Relaxed surfaces of MoO3 (Ima2)

Miller indices refer to the conventional cell with roughly a = 7.3 Å, b = 5.3 Å, c = 5.5 Å. A slab's termination, or an adsorbate's site, needn't be the most stable one. Unless it was free, the lattice is the bulk crystal's, which may come from another functional.

A (010) slab (8 Mo and 24 O atoms), relaxed in r2SCAN+rVV10:
32
Lattice="5.5765 0 0 0 7.198 0 0 0 25.2228" pbc="T T F"
O 3.952 3.75 7.515
O 3.952 7.047 7.515
O 0.146 1.799 8.205
O 0.258 5.398 8.537
Mo 5.19 0.012 8.636
Mo 5.19 3.587 8.636
O 1.605 0.185 9.701
O 1.605 3.414 9.701
O 4.365 0.16 10.147
O 4.365 3.439 10.147
O 2.91 5.398 11.058
Mo 2.398 0 11.225
Mo 2.398 3.599 11.225
O 2.829 1.799 11.579
O 1.069 3.793 12.308
O 1.069 7.004 12.308
O 3.858 3.793 12.914
O 3.858 7.004 12.914
O 0.041 1.799 13.643
Mo 5.187 0 13.998
Mo 5.187 3.599 13.998
O 0.121 5.398 14.164
O 1.577 0.16 15.076
O 1.577 3.439 15.076
O 4.393 0.185 15.521
O 4.393 3.414 15.521
Mo 2.401 0.012 16.587
Mo 2.401 3.587 16.587
O 3.046 5.398 16.685
O 2.934 1.799 17.018
O 1.163 3.75 17.708
O 1.163 7.047 17.708

A (010) slab (12 Mo and 36 O atoms), relaxed in r2SCAN+rVV10 with the first 20 atoms held:
48
Lattice="5.5765 0 0 0 7.198 0 0 0 30.5668" pbc="T T F"
O 1.373 3.917 12.589
O 4.162 3.917 12.634
O 1.373 6.88 12.589
O 4.162 6.88 12.634
O 0.068 1.799 13.515
Mo 5.244 0 13.947
Mo 5.244 3.599 13.947
O 0.068 5.398 14.38
O 1.373 0.318 15.306
O 4.162 0.318 15.261
O 1.373 3.281 15.306
O 4.162 3.281 15.261
O 2.856 5.398 16.187
Mo 2.455 0 16.619
Mo 2.455 3.599 16.619
O 2.856 1.799 17.052
O 1.373 3.917 17.933
O 1.373 6.88 17.933
O 4.162 3.917 17.978
O 4.162 6.88 17.978
O 4.158 3.798 7.286
O 4.158 6.999 7.286
O 0.219 1.799 8.149
Mo 5.223 0.018 8.565
Mo 5.223 3.581 8.565
O 0.3 5.398 8.615
O 4.201 0.228 9.937
O 1.421 0.257 9.922
O 1.421 3.342 9.922
O 4.201 3.371 9.937
O 2.88 5.398 10.88
Mo 2.461 3.608 11.275
Mo 2.461 7.189 11.275
O 2.878 1.799 11.661
O 0.09 1.799 18.905
Mo 5.249 3.608 19.291
Mo 5.249 7.189 19.291
O 0.092 5.398 19.687
O 1.413 0.228 20.63
O 4.209 0.257 20.645
O 4.209 3.342 20.645
O 1.413 3.371 20.63
Mo 2.434 0.018 22.002
Mo 2.434 3.581 22.002
O 3.088 5.398 21.952
O 3.008 1.799 22.417
O 1.37 3.798 23.281
O 1.37 6.999 23.281
